Relaxed structures from a DFT study of an adlayer of CH3O on Si-terminated C49-TiSi2(021) (axes a < c < b)

They can include metastable forms and reference structures, such as a clean host or a free molecule. Learned potentials proposed many of the starting structures, and made any amorphous part.

A slab (C7H21O7Si60Ti30), relaxed in rev-vdW-DF2 with the first 50 atoms held:
125
Lattice="11.7086 0 0 -1.6479 11.592 0 0 0 27.5" pbc="T T F"
Si 1.822 2.099 6
Si 10.859 4.418 6
Si 8.188 6.736 6
Si 5.517 9.055 6
Si 2.845 11.373 6
Si 8.806 2.053 6.371
Si 6.135 4.371 6.371
Si 3.464 6.689 6.371
Si 0.793 9.008 6.371
Si 9.83 11.326 6.371
Ti 7.108 0.096 7.026
Ti 4.437 2.414 7.026
Ti 1.766 4.732 7.026
Ti -0.906 7.051 7.026
Ti 8.132 9.369 7.026
Ti 11.299 2.226 7.299
Ti 8.627 4.544 7.299
Ti 5.956 6.863 7.299
Ti 3.285 9.181 7.299
Ti 0.614 11.499 7.299
Si 9.6 0.269 7.954
Si 6.929 2.587 7.954
Si 4.258 4.906 7.954
Si 1.586 7.224 7.954
Si -1.085 9.543 7.954
Si 4.876 0.222 8.325
Si 2.205 2.541 8.325
Si -0.466 4.859 8.325
Si 8.571 7.177 8.325
Si 5.9 9.496 8.325
Si 0.732 0.844 9.162
Si 9.77 3.162 9.162
Si 7.098 5.481 9.162
Si 4.427 7.799 9.162
Si 1.756 10.117 9.162
Si 7.717 0.797 9.533
Si 5.045 3.115 9.533
Si 2.374 5.434 9.533
Si -0.297 7.752 9.533
Si 8.74 10.07 9.533
Ti 3.347 1.158 10.188
Ti 0.676 3.477 10.188
Ti 9.713 5.795 10.188
Ti 7.042 8.114 10.188
Ti 4.371 10.432 10.188
Ti 10.209 0.97 10.46
Ti 7.538 3.289 10.46
Ti 4.866 5.607 10.46
Ti 2.195 7.926 10.46
Ti -0.476 10.244 10.46
Si 5.844 1.342 11.112
Si 3.173 3.658 11.113
Si 0.506 5.982 11.108
Si 9.548 8.305 11.103
Si 6.874 10.618 11.106
Si 1.09 1.255 11.485
Si 10.127 3.572 11.48
Si 7.453 5.891 11.48
Si 4.781 8.211 11.478
Si 2.109 10.53 11.483
Si 8.657 1.876 12.329
Si 5.985 4.199 12.334
Si 3.309 6.52 12.328
Si 9.698 11.175 12.349
Si 0.659 8.861 12.35
Si 3.913 1.801 12.739
Si 1.247 4.128 12.742
Si 10.287 6.459 12.72
Si 7.627 8.769 12.723
Si 4.946 11.084 12.728
Ti 11.21 2.124 13.309
Ti 8.539 4.444 13.318
Ti 5.859 6.768 13.315
Ti 3.19 9.083 13.303
Ti 0.517 11.394 13.305
Ti 1.045 6.679 13.645
Ti 10.121 8.973 13.637
Ti 6.418 1.989 13.67
Ti 3.737 4.322 13.665
Ti 7.475 11.251 13.65
Si 1.951 2.238 14.189
Si 11.004 4.591 14.169
Si 8.34 6.911 14.162
Si 5.664 9.223 14.157
Si 2.97 11.508 14.174
Si 8.889 2.106 14.648
Si 3.49 6.785 14.649
Si 6.202 4.45 14.654
Si 0.783 9.053 14.819
Si 9.873 11.325 14.809
O 5.486 0.917 15.331
O 2.787 3.298 15.32
O 0.077 5.645 15.315
O 9.141 7.895 15.343
O 6.503 10.209 15.328
H 4.311 2.544 16.511
O 1.053 9.14 16.485
O -1.613 11.542 16.479
C 5.99 0.479 16.602
C 3.31 2.978 16.617
H 1.366 4.684 16.634
C 6.961 9.782 16.621
H 7.044 0.779 16.679
H 0.163 2.024 16.725
C 0.505 5.363 16.653
C 9.576 7.491 16.65
H 6.786 8.702 16.746
H 8.034 10.001 16.706
H 4.259 10.976 16.684
H 1.343 11.205 16.692
H 9.503 6.397 16.753
H -1.093 7.814 16.791
H 2.637 2.272 17.128
H 0.794 6.317 17.116
C 11.454 1.125 17.216
H 3.381 3.915 17.191
H -0.324 4.904 17.217
H 10.363 1.279 17.316
C 1.212 10.292 17.301
H 5.404 0.952 17.407
H 8.936 7.971 17.407
H 6.406 10.335 17.396
H 2.098 10.154 17.943
H 0.318 10.43 17.929
H 0.187 1.022 18.221

A slab (C7H21O7Si60Ti30), relaxed in rev-vdW-DF2 with the first 50 atoms held:
125
Lattice="11.7086 0 0 -1.6479 11.592 0 0 0 27.5" pbc="T T F"
Si 1.822 2.099 6
Si 10.859 4.418 6
Si 8.188 6.736 6
Si 5.517 9.055 6
Si 2.845 11.373 6
Si 8.806 2.053 6.371
Si 6.135 4.371 6.371
Si 3.464 6.689 6.371
Si 0.793 9.008 6.371
Si 9.83 11.326 6.371
Ti 7.108 0.096 7.026
Ti 4.437 2.414 7.026
Ti 1.766 4.732 7.026
Ti -0.906 7.051 7.026
Ti 8.132 9.369 7.026
Ti 11.299 2.226 7.299
Ti 8.627 4.544 7.299
Ti 5.956 6.863 7.299
Ti 3.285 9.181 7.299
Ti 0.614 11.499 7.299
Si 9.6 0.269 7.954
Si 6.929 2.587 7.954
Si 4.258 4.906 7.954
Si 1.586 7.224 7.954
Si -1.085 9.543 7.954
Si 4.876 0.222 8.325
Si 2.205 2.541 8.325
Si -0.466 4.859 8.325
Si 8.571 7.177 8.325
Si 5.9 9.496 8.325
Si 0.732 0.844 9.162
Si 9.77 3.162 9.162
Si 7.098 5.481 9.162
Si 4.427 7.799 9.162
Si 1.756 10.117 9.162
Si 7.717 0.797 9.533
Si 5.045 3.115 9.533
Si 2.374 5.434 9.533
Si -0.297 7.752 9.533
Si 8.74 10.07 9.533
Ti 3.347 1.158 10.188
Ti 0.676 3.477 10.188
Ti 9.713 5.795 10.188
Ti 7.042 8.114 10.188
Ti 4.371 10.432 10.188
Ti 10.209 0.97 10.46
Ti 7.538 3.289 10.46
Ti 4.866 5.607 10.46
Ti 2.195 7.926 10.46
Ti -0.476 10.244 10.46
Si 5.848 1.339 11.113
Si 3.178 3.662 11.11
Si 0.511 5.98 11.105
Si 9.545 8.3 11.107
Si 6.874 10.616 11.107
Si 1.093 1.253 11.484
Si 10.126 3.572 11.479
Si 7.453 5.886 11.48
Si 4.786 8.213 11.485
Si 2.113 10.527 11.482
Si 8.661 1.876 12.329
Si 5.98 4.197 12.332
Si 0.638 8.83 12.323
Si 9.705 11.174 12.349
Si 3.336 6.54 12.351
Si 3.904 1.822 12.746
Si 1.242 4.134 12.72
Si 10.286 6.464 12.737
Si 7.601 8.774 12.715
Si 4.944 11.079 12.739
Ti 11.216 2.125 13.302
Ti 8.539 4.431 13.325
Ti 5.873 6.76 13.306
Ti 3.194 9.078 13.311
Ti 0.529 11.385 13.314
Ti 1.106 6.622 13.64
Ti 7.485 11.252 13.645
Ti 6.423 1.992 13.662
Ti 3.72 4.353 13.666
Ti 10.09 8.976 13.655
Si 1.945 2.245 14.179
Si 11.002 4.597 14.163
Si 8.336 6.899 14.152
Si 5.647 9.204 14.2
Si 2.99 11.538 14.164
Si 0.839 9.062 14.641
Si 8.896 2.092 14.652
Si 6.172 4.459 14.653
Si 3.498 6.717 14.811
Si 9.851 11.361 14.809
O 5.561 0.895 15.319
O 2.8 3.232 15.343
O 0.201 5.532 15.323
O 9.177 7.862 15.336
O 6.606 10.155 15.311
O 11.642 0.046 16.48
H 4.522 2.221 16.535
O 3.763 6.928 16.477
C 5.168 1.34 16.624
C 2.295 3.607 16.637
C -0.208 5.976 16.622
H -0.537 7.022 16.559
C 8.686 8.192 16.645
H 1.961 0.498 16.735
H 1.199 3.522 16.657
H 7.604 7.997 16.704
C 6.312 10.559 16.653
H 5.483 11.277 16.656
H 2.604 4.641 16.841
H 3.662 9.001 16.76
H 8.888 9.254 16.838
H 10.679 5.344 16.996
H 4.641 0.527 17.15
H 7.215 11.036 17.061
H 6.081 1.613 17.174
C 3.344 8.053 17.234
C -0.511 11.538 17.225
H 0.656 5.903 17.3
H 2.243 8.085 17.336
H 6.046 9.677 17.256
H -0.19 10.485 17.33
H 2.722 2.935 17.4
H 9.205 7.568 17.391
H 0.96 0.371 18.225
H 3.795 7.98 18.237

A slab (C7H21O7Si60Ti30), relaxed in rev-vdW-DF2 with the first 50 atoms held:
125
Lattice="11.7086 0 0 -1.6479 11.592 0 0 0 27.5" pbc="T T F"
Si 1.822 2.099 6
Si 10.859 4.418 6
Si 8.188 6.736 6
Si 5.517 9.055 6
Si 2.845 11.373 6
Si 8.806 2.053 6.371
Si 6.135 4.371 6.371
Si 3.464 6.689 6.371
Si 0.793 9.008 6.371
Si 9.83 11.326 6.371
Ti 7.108 0.096 7.026
Ti 4.437 2.414 7.026
Ti 1.766 4.732 7.026
Ti -0.906 7.051 7.026
Ti 8.132 9.369 7.026
Ti 11.299 2.226 7.299
Ti 8.627 4.544 7.299
Ti 5.956 6.863 7.299
Ti 3.285 9.181 7.299
Ti 0.614 11.499 7.299
Si 9.6 0.269 7.954
Si 6.929 2.587 7.954
Si 4.258 4.906 7.954
Si 1.586 7.224 7.954
Si -1.085 9.543 7.954
Si 4.876 0.222 8.325
Si 2.205 2.541 8.325
Si -0.466 4.859 8.325
Si 8.571 7.177 8.325
Si 5.9 9.496 8.325
Si 0.732 0.844 9.162
Si 9.77 3.162 9.162
Si 7.098 5.481 9.162
Si 4.427 7.799 9.162
Si 1.756 10.117 9.162
Si 7.717 0.797 9.533
Si 5.045 3.115 9.533
Si 2.374 5.434 9.533
Si -0.297 7.752 9.533
Si 8.74 10.07 9.533
Ti 3.347 1.158 10.188
Ti 0.676 3.477 10.188
Ti 9.713 5.795 10.188
Ti 7.042 8.114 10.188
Ti 4.371 10.432 10.188
Ti 10.209 0.97 10.46
Ti 7.538 3.289 10.46
Ti 4.866 5.607 10.46
Ti 2.195 7.926 10.46
Ti -0.476 10.244 10.46
Si 5.849 1.344 11.108
Si 3.172 3.659 11.109
Si 0.503 5.977 11.112
Si 9.544 8.303 11.11
Si 6.877 10.622 11.102
Si 1.087 1.262 11.484
Si 10.124 3.574 11.486
Si 7.456 5.89 11.48
Si 4.785 8.211 11.48
Si 2.108 10.53 11.478
Si 8.672 1.905 12.349
Si 5.989 4.195 12.33
Si 3.316 6.522 12.334
Si 0.636 8.837 12.328
Si 9.699 11.18 12.351
Si 3.914 1.813 12.732
Si 1.24 4.119 12.726
Si 10.293 6.448 12.739
Si 7.62 8.78 12.733
Si 4.949 11.084 12.72
Ti 11.2 2.129 13.305
Ti 8.535 4.442 13.316
Ti 5.873 6.762 13.319
Ti 3.19 9.086 13.315
Ti 0.515 11.405 13.3
Ti 7.45 11.29 13.625
Ti 6.45 1.971 13.653
Ti 3.745 4.316 13.659
Ti 1.071 6.634 13.666
Ti 10.091 8.993 13.651
Si 2.98 11.542 14.149
Si 1.945 2.239 14.196
Si 10.984 4.559 14.195
Si 8.345 6.906 14.161
Si 5.672 9.23 14.171
Si 0.84 9.097 14.646
Si 6.219 4.416 14.65
Si 3.543 6.771 14.655
Si 8.826 2.038 14.82
Si 9.801 11.388 14.814
O 5.452 0.923 15.335
O 2.791 3.321 15.301
O 0.149 5.59 15.324
O 9.147 7.9 15.347
O 6.46 10.275 15.312
O 11.658 0.151 16.462
O 8.863 2.171 16.503
C 5.835 0.475 16.648
H 4.271 2.6 16.568
C 3.28 3.067 16.624
C 0.636 5.243 16.628
H -0.971 7.546 16.622
C 9.641 7.481 16.626
H 7.92 9.518 16.576
C 6.937 9.998 16.636
H 4.4 10.989 16.633
H 0.778 4.157 16.704
H 2.01 0.023 16.812
H 1.596 5.755 16.779
H 9.327 6.444 16.831
H 6.73 1.033 16.952
H 10.835 2.497 17.09
H 3.364 4.035 17.14
H 9.768 3.95 17.097
H 2.576 2.413 17.164
H 6.224 9.339 17.159
H 7.032 10.959 17.161
H 5.007 0.669 17.349
C 9.814 2.863 17.293
C -0.606 11.323 17.262
H -0.088 5.572 17.389
H 9.233 8.147 17.403
H -0.596 10.225 17.392
H 0.945 0.205 18.252
H 9.574 2.687 18.354

A slab (C7H21O7Si60Ti30), relaxed in rev-vdW-DF2 with the first 50 atoms held:
125
Lattice="11.7086 0 0 -1.6479 11.592 0 0 0 27.5" pbc="T T F"
Si 1.822 2.099 6
Si 10.859 4.418 6
Si 8.188 6.736 6
Si 5.517 9.055 6
Si 2.845 11.373 6
Si 8.806 2.053 6.371
Si 6.135 4.371 6.371
Si 3.464 6.689 6.371
Si 0.793 9.008 6.371
Si 9.83 11.326 6.371
Ti 7.108 0.096 7.026
Ti 4.437 2.414 7.026
Ti 1.766 4.732 7.026
Ti -0.906 7.051 7.026
Ti 8.132 9.369 7.026
Ti 11.299 2.226 7.299
Ti 8.627 4.544 7.299
Ti 5.956 6.863 7.299
Ti 3.285 9.181 7.299
Ti 0.614 11.499 7.299
Si 9.6 0.269 7.954
Si 6.929 2.587 7.954
Si 4.258 4.906 7.954
Si 1.586 7.224 7.954
Si -1.085 9.543 7.954
Si 4.876 0.222 8.325
Si 2.205 2.541 8.325
Si -0.466 4.859 8.325
Si 8.571 7.177 8.325
Si 5.9 9.496 8.325
Si 0.732 0.844 9.162
Si 9.77 3.162 9.162
Si 7.098 5.481 9.162
Si 4.427 7.799 9.162
Si 1.756 10.117 9.162
Si 7.717 0.797 9.533
Si 5.045 3.115 9.533
Si 2.374 5.434 9.533
Si -0.297 7.752 9.533
Si 8.74 10.07 9.533
Ti 3.347 1.158 10.188
Ti 0.676 3.477 10.188
Ti 9.713 5.795 10.188
Ti 7.042 8.114 10.188
Ti 4.371 10.432 10.188
Ti 10.209 0.97 10.46
Ti 7.538 3.289 10.46
Ti 4.866 5.607 10.46
Ti 2.195 7.926 10.46
Ti -0.476 10.244 10.46
Si 5.843 1.341 11.111
Si 3.173 3.659 11.112
Si 0.507 5.982 11.109
Si 9.548 8.305 11.102
Si 6.874 10.617 11.106
Si 1.091 1.255 11.485
Si 10.126 3.572 11.48
Si 7.454 5.892 11.481
Si 4.782 8.21 11.478
Si 2.109 10.531 11.483
Si 8.657 1.876 12.33
Si 5.986 4.199 12.333
Si 3.31 6.521 12.328
Si 9.696 11.177 12.346
Si 0.661 8.861 12.353
Si 3.913 1.801 12.736
Si 1.248 4.126 12.742
Si 10.287 6.462 12.724
Si 7.625 8.768 12.72
Si 4.946 11.085 12.727
Ti 11.21 2.123 13.31
Ti 8.539 4.445 13.32
Ti 5.864 6.768 13.319
Ti 3.189 9.082 13.302
Ti 0.517 11.393 13.305
Ti 1.048 6.674 13.648
Ti 10.119 8.981 13.632
Ti 7.472 11.25 13.649
Ti 6.418 1.989 13.669
Ti 3.739 4.322 13.663
Si 1.954 2.236 14.19
Si 11.002 4.588 14.162
Si 8.348 6.914 14.173
Si 5.659 9.223 14.156
Si 2.969 11.509 14.173
Si 8.889 2.107 14.649
Si 6.202 4.447 14.653
Si 3.493 6.784 14.651
Si 0.781 9.047 14.823
Si 9.867 11.329 14.808
O 5.484 0.921 15.328
O 2.797 3.293 15.318
O 0.08 5.622 15.321
O 9.137 7.949 15.321
O 6.495 10.209 15.33
H 4.356 2.626 16.514
O 1.094 9.144 16.479
O 10.061 11.531 16.485
C 5.982 0.487 16.603
C 3.324 2.983 16.616
H 1.236 4.498 16.638
H 10.631 7.316 16.616
C 6.928 9.781 16.631
H 7.046 0.753 16.67
H 0.218 2.007 16.725
C 0.484 5.296 16.657
C 9.594 7.667 16.65
H 6.95 8.682 16.683
H 4.214 10.989 16.702
H 1.334 11.214 16.693
H 7.934 10.184 16.811
H 2.7 2.215 17.102
H 0.916 6.203 17.105
H 8.947 6.906 17.115
C 11.468 1.129 17.217
H 3.318 3.907 17.213
H -0.395 4.97 17.237
H 9.553 8.603 17.226
H 10.385 1.33 17.312
C 1.197 10.298 17.298
H 5.416 0.991 17.403
H 6.228 10.167 17.389
H 0.279 10.422 17.893
H 2.061 10.178 17.973
H 0.192 1.01 18.224

A slab (C10H30O10Si60Ti30), relaxed in rev-vdW-DF2 with the first 50 atoms held:
140
Lattice="11.7086 0 0 -1.6479 11.592 0 0 0 27.5" pbc="T T F"
Si 1.822 2.099 6
Si 10.859 4.418 6
Si 8.188 6.736 6
Si 5.517 9.055 6
Si 2.845 11.373 6
Si 8.806 2.053 6.371
Si 6.135 4.371 6.371
Si 3.464 6.689 6.371
Si 0.793 9.008 6.371
Si 9.83 11.326 6.371
Ti 7.108 0.096 7.026
Ti 4.437 2.414 7.026
Ti 1.766 4.732 7.026
Ti -0.906 7.051 7.026
Ti 8.132 9.369 7.026
Ti 11.299 2.226 7.299
Ti 8.627 4.544 7.299
Ti 5.956 6.863 7.299
Ti 3.285 9.181 7.299
Ti 0.614 11.499 7.299
Si 9.6 0.269 7.954
Si 6.929 2.587 7.954
Si 4.258 4.906 7.954
Si 1.586 7.224 7.954
Si -1.085 9.543 7.954
Si 4.876 0.222 8.325
Si 2.205 2.541 8.325
Si -0.466 4.859 8.325
Si 8.571 7.177 8.325
Si 5.9 9.496 8.325
Si 0.732 0.844 9.162
Si 9.77 3.162 9.162
Si 7.098 5.481 9.162
Si 4.427 7.799 9.162
Si 1.756 10.117 9.162
Si 7.717 0.797 9.533
Si 5.045 3.115 9.533
Si 2.374 5.434 9.533
Si -0.297 7.752 9.533
Si 8.74 10.07 9.533
Ti 3.347 1.158 10.188
Ti 0.676 3.477 10.188
Ti 9.713 5.795 10.188
Ti 7.042 8.114 10.188
Ti 4.371 10.432 10.188
Ti 10.209 0.97 10.46
Ti 7.538 3.289 10.46
Ti 4.866 5.607 10.46
Ti 2.195 7.926 10.46
Ti -0.476 10.244 10.46
Si 5.859 1.347 11.135
Si 3.189 3.654 11.11
Si 0.509 5.982 11.11
Si 9.537 8.304 11.11
Si 6.863 10.63 11.13
Si 1.091 1.252 11.47
Si 10.13 3.577 11.482
Si 7.447 5.903 11.472
Si 4.786 8.201 11.482
Si 2.106 10.526 11.477
Si 6.004 4.213 12.348
Si 3.327 6.519 12.334
Si 0.63 8.833 12.324
Si 8.703 1.912 12.386
Si 9.671 11.176 12.354
Si 1.271 4.12 12.723
Si 10.289 6.47 12.742
Si 7.596 8.773 12.731
Si 3.947 1.792 12.793
Si 4.907 11.072 12.809
Ti 11.26 2.113 13.274
Ti 8.529 4.503 13.276
Ti 5.867 6.739 13.301
Ti 3.17 9.035 13.28
Ti 0.482 11.398 13.275
Ti 6.497 2.051 13.643
Ti 3.778 4.326 13.628
Ti 1.105 6.627 13.644
Ti 10.085 9.01 13.637
Ti 7.413 11.291 13.694
Si 11.009 4.58 14.13
Si 1.996 2.27 14.194
Si 8.336 6.919 14.184
Si 5.625 9.165 14.169
Si 2.911 11.469 14.203
Si 0.85 9.115 14.637
Si 6.211 4.395 14.819
Si 3.509 6.677 14.779
Si 9.781 11.427 14.811
Si 9.299 2.633 14.929
O 8.03 1.359 15.182
O 2.796 3.344 15.315
O 0.116 5.546 15.329
O 9.149 7.991 15.306
O 6.464 10.11 15.365
O 4.875 0.463 15.756
H 6.996 0.21 16.54
O 9.781 2.855 16.533
O 6.369 4.483 16.507
O 3.644 6.79 16.471
H 10.626 7.191 16.528
O 9.899 11.402 16.506
C 7.643 1.085 16.555
H 4.257 2.575 16.582
C 3.332 3.164 16.634
C 0.606 5.118 16.613
C 9.689 7.756 16.613
H 7.039 8.539 16.614
C 6.915 9.629 16.642
H 0.538 4.024 16.698
H 1.647 5.447 16.717
H 6.342 6.559 16.741
H 4.036 8.817 16.752
H 1.959 10.769 16.812
H 7.874 10.111 16.875
H 7.09 1.952 16.95
H 3.56 4.163 17.031
H 9.146 4.795 16.966
C 2.814 11.45 16.973
H 1.655 0.663 17.063
H 9.889 8.739 17.065
H 8.545 0.899 17.152
H 0.22 1.747 17.176
H 8.961 7.199 17.223
C 3.506 7.974 17.23
C 0.58 0.712 17.311
H 2.587 2.667 17.273
C 6.353 5.63 17.336
H 2.443 8.261 17.335
H -0.01 5.582 17.4
H 6.169 9.888 17.411
H 3.641 10.874 17.422
C 9.301 3.818 17.458
H 4.163 0.647 17.681
H 8.343 3.507 17.905
H 5.45 5.626 17.969
H 7.245 5.628 17.988
H 3.934 7.803 18.232
H 10.052 3.928 18.257
H 0.449 0.423 18.366

A slab (C10H30O10Si60Ti30), relaxed in rev-vdW-DF2 with the first 50 atoms held:
140
Lattice="11.7086 0 0 -1.6479 11.592 0 0 0 27.5" pbc="T T F"
Si 1.822 2.099 6
Si 10.859 4.418 6
Si 8.188 6.736 6
Si 5.517 9.055 6
Si 2.845 11.373 6
Si 8.806 2.053 6.371
Si 6.135 4.371 6.371
Si 3.464 6.689 6.371
Si 0.793 9.008 6.371
Si 9.83 11.326 6.371
Ti 7.108 0.096 7.026
Ti 4.437 2.414 7.026
Ti 1.766 4.732 7.026
Ti -0.906 7.051 7.026
Ti 8.132 9.369 7.026
Ti 11.299 2.226 7.299
Ti 8.627 4.544 7.299
Ti 5.956 6.863 7.299
Ti 3.285 9.181 7.299
Ti 0.614 11.499 7.299
Si 9.6 0.269 7.954
Si 6.929 2.587 7.954
Si 4.258 4.906 7.954
Si 1.586 7.224 7.954
Si -1.085 9.543 7.954
Si 4.876 0.222 8.325
Si 2.205 2.541 8.325
Si -0.466 4.859 8.325
Si 8.571 7.177 8.325
Si 5.9 9.496 8.325
Si 0.732 0.844 9.162
Si 9.77 3.162 9.162
Si 7.098 5.481 9.162
Si 4.427 7.799 9.162
Si 1.756 10.117 9.162
Si 7.717 0.797 9.533
Si 5.045 3.115 9.533
Si 2.374 5.434 9.533
Si -0.297 7.752 9.533
Si 8.74 10.07 9.533
Ti 3.347 1.158 10.188
Ti 0.676 3.477 10.188
Ti 9.713 5.795 10.188
Ti 7.042 8.114 10.188
Ti 4.371 10.432 10.188
Ti 10.209 0.97 10.46
Ti 7.538 3.289 10.46
Ti 4.866 5.607 10.46
Ti 2.195 7.926 10.46
Ti -0.476 10.244 10.46
Si 5.837 1.352 11.139
Si 3.184 3.645 11.125
Si 0.521 5.977 11.118
Si 9.559 8.313 11.109
Si 6.867 10.636 11.117
Si 1.133 1.29 11.49
Si 10.115 3.536 11.486
Si 7.443 5.91 11.464
Si 4.776 8.235 11.479
Si 2.145 10.565 11.497
Si 0.692 8.881 12.346
Si 9.737 11.194 12.335
Si 6.021 4.235 12.365
Si 3.345 6.551 12.357
Si 8.686 1.934 12.555
Si 1.293 4.112 12.745
Si 10.327 6.477 12.724
Si 7.635 8.787 12.719
Si 3.878 1.773 12.788
Si 4.923 11.136 12.779
Ti 11.283 2.116 13.303
Ti 8.581 4.525 13.27
Ti 5.877 6.825 13.29
Ti 3.189 9.105 13.307
Ti 0.53 11.401 13.281
Ti 3.795 4.337 13.612
Ti 1.115 6.67 13.64
Ti 10.162 9.001 13.628
Ti 7.517 11.225 13.617
Ti 6.32 2.074 13.702
Si -0.645 4.597 14.138
Si 8.376 6.95 14.14
Si 5.667 9.269 14.142
Si 4.707 0.04 14.317
Si 2.06 2.379 14.303
Si 3.522 6.707 14.817
Si 0.815 9.062 14.803
Si 9.845 11.419 14.799
Si 6.532 4.984 14.95
O 5.303 3.611 15.124
Si 8.73 3.202 15.268
O 0.131 5.609 15.318
O 9.183 7.893 15.344
O 6.547 10.278 15.299
O 7.585 1.931 15.538
H 4.233 2.333 16.346
C 4.778 3.282 16.44
H 1.509 4.483 16.415
H 6.772 0.318 16.516
O 3.721 6.842 16.496
H 7.218 8.7 16.481
O 1.01 9.243 16.472
O -1.604 11.485 16.481
O 6.96 5.075 16.588
C 0.685 5.197 16.579
C 9.672 7.448 16.623
C 7.027 9.776 16.562
H 1.077 11.334 16.586
C 7.448 1.152 16.741
O 9.535 3.364 16.709
H 9.543 6.359 16.719
H -0.975 7.715 16.707
H 3.854 8.925 16.675
H 4.096 4.083 16.764
H 7.965 10.293 16.812
H 11.337 1.908 16.881
H 8.434 0.775 17.05
H 1.075 6.097 17.075
H 6.263 6.969 17.098
C 0.262 1.078 17.234
H 1.317 1.403 17.163
H 5.606 3.191 17.154
H -0.104 4.726 17.183
C 1.239 10.435 17.204
C 3.717 8.016 17.29
H 6.262 9.958 17.334
H 9.104 7.963 17.415
H 7.021 1.765 17.546
C 6.495 6 17.563
H 2.281 10.456 17.574
H 2.759 8.108 17.824
H 4.538 7.958 18.026
C 9.156 3.449 18.078
H 5.58 5.633 18.056
H 0.548 10.468 18.061
H 8.088 3.678 18.19
H 0.032 0.861 18.291
H 7.288 6.136 18.316
H 9.736 4.26 18.548
H 9.394 2.505 18.596

A slab (C10H30O10Si60Ti30), relaxed in rev-vdW-DF2 with the first 50 atoms held:
140
Lattice="11.7086 0 0 -1.6479 11.592 0 0 0 27.5" pbc="T T F"
Si 1.822 2.099 6
Si 10.859 4.418 6
Si 8.188 6.736 6
Si 5.517 9.055 6
Si 2.845 11.373 6
Si 8.806 2.053 6.371
Si 6.135 4.371 6.371
Si 3.464 6.689 6.371
Si 0.793 9.008 6.371
Si 9.83 11.326 6.371
Ti 7.108 0.096 7.026
Ti 4.437 2.414 7.026
Ti 1.766 4.732 7.026
Ti -0.906 7.051 7.026
Ti 8.132 9.369 7.026
Ti 11.299 2.226 7.299
Ti 8.627 4.544 7.299
Ti 5.956 6.863 7.299
Ti 3.285 9.181 7.299
Ti 0.614 11.499 7.299
Si 9.6 0.269 7.954
Si 6.929 2.587 7.954
Si 4.258 4.906 7.954
Si 1.586 7.224 7.954
Si -1.085 9.543 7.954
Si 4.876 0.222 8.325
Si 2.205 2.541 8.325
Si -0.466 4.859 8.325
Si 8.571 7.177 8.325
Si 5.9 9.496 8.325
Si 0.732 0.844 9.162
Si 9.77 3.162 9.162
Si 7.098 5.481 9.162
Si 4.427 7.799 9.162
Si 1.756 10.117 9.162
Si 7.717 0.797 9.533
Si 5.045 3.115 9.533
Si 2.374 5.434 9.533
Si -0.297 7.752 9.533
Si 8.74 10.07 9.533
Ti 3.347 1.158 10.188
Ti 0.676 3.477 10.188
Ti 9.713 5.795 10.188
Ti 7.042 8.114 10.188
Ti 4.371 10.432 10.188
Ti 10.209 0.97 10.46
Ti 7.538 3.289 10.46
Ti 4.866 5.607 10.46
Ti 2.195 7.926 10.46
Ti -0.476 10.244 10.46
Si 5.842 1.356 11.125
Si 3.189 3.658 11.134
Si 0.511 5.977 11.114
Si 9.553 8.307 11.116
Si 6.869 10.626 11.105
Si 1.073 1.251 11.477
Si 10.128 3.565 11.469
Si 7.456 5.888 11.481
Si 4.774 8.216 11.465
Si 2.11 10.521 11.48
Si 3.317 6.484 12.335
Si 9.681 11.171 12.35
Si 8.641 1.903 12.352
Si 6.023 4.24 12.418
Si 0.659 8.842 12.352
Si 10.307 6.45 12.739
Si 7.63 8.798 12.734
Si 4.924 11.098 12.727
Si 3.889 1.784 12.764
Si 1.265 4.114 12.762
Ti 11.163 2.12 13.28
Ti 8.597 4.432 13.282
Ti 5.856 6.828 13.265
Ti 3.2 9.053 13.292
Ti 0.487 11.368 13.266
Ti 7.434 11.317 13.622
Ti 6.397 2.007 13.686
Ti 3.815 4.269 13.729
Ti 1.082 6.665 13.656
Ti 10.138 9.001 13.663
Si 8.338 6.91 14.131
Si 5.682 9.264 14.148
Si 1.876 2.189 14.15
Si 11.037 4.573 14.183
Si 2.932 11.47 14.152
Si 3.573 6.727 14.646
Si 8.77 2.128 14.817
Si 0.818 9.075 14.809
Si 9.819 11.43 14.814
Si 6.725 4.993 14.943
O 5.478 3.686 15.206
O 0.14 5.621 15.328
O 6.471 10.304 15.303
O 5.415 0.807 15.357
O 9.117 7.854 15.36
O 2.506 2.989 15.526
O 11.615 0.311 16.437
O 8.765 2.133 16.515
O 1.044 9.383 16.468
H 7.866 9.392 16.543
H 4.35 10.777 16.536
C 5.845 0.268 16.62
H 4.602 2.466 16.609
C 5.196 3.373 16.591
H 1.731 5.158 16.572
C 0.65 5.344 16.636
O 7.041 5.415 16.554
C 9.632 7.373 16.612
C 6.974 10.027 16.615
H 9.532 6.28 16.674
H 5.785 7.077 16.745
H -1.023 7.669 16.689
H 3.066 8.901 16.732
C 2.233 2.46 16.834
H 6.785 0.759 16.905
H 2.744 1.491 16.974
H 1.153 2.29 16.953
H 4.627 4.202 17.039
H 6.142 3.225 17.13
H 9.466 4.01 17.095
H 0.141 4.469 17.064
H 7.235 10.992 17.073
H 6.198 9.521 17.214
H 10.61 2.63 17.329
H 0.465 6.223 17.272
C 2.111 8.937 17.287
H -1.39 10.007 17.265
H 5.068 0.461 17.379
C 9.552 2.944 17.37
C 6.328 6.338 17.362
H 9.061 7.835 17.433
C -1.438 11.07 17.545
H 2.589 3.176 17.587
H 1.914 7.924 17.683
H 5.599 5.819 18.009
H 7.046 6.866 18.01
H -0.455 11.344 17.965
H 2.214 9.632 18.137
H 9.498 11.21 18.322
H 9.184 2.819 18.402
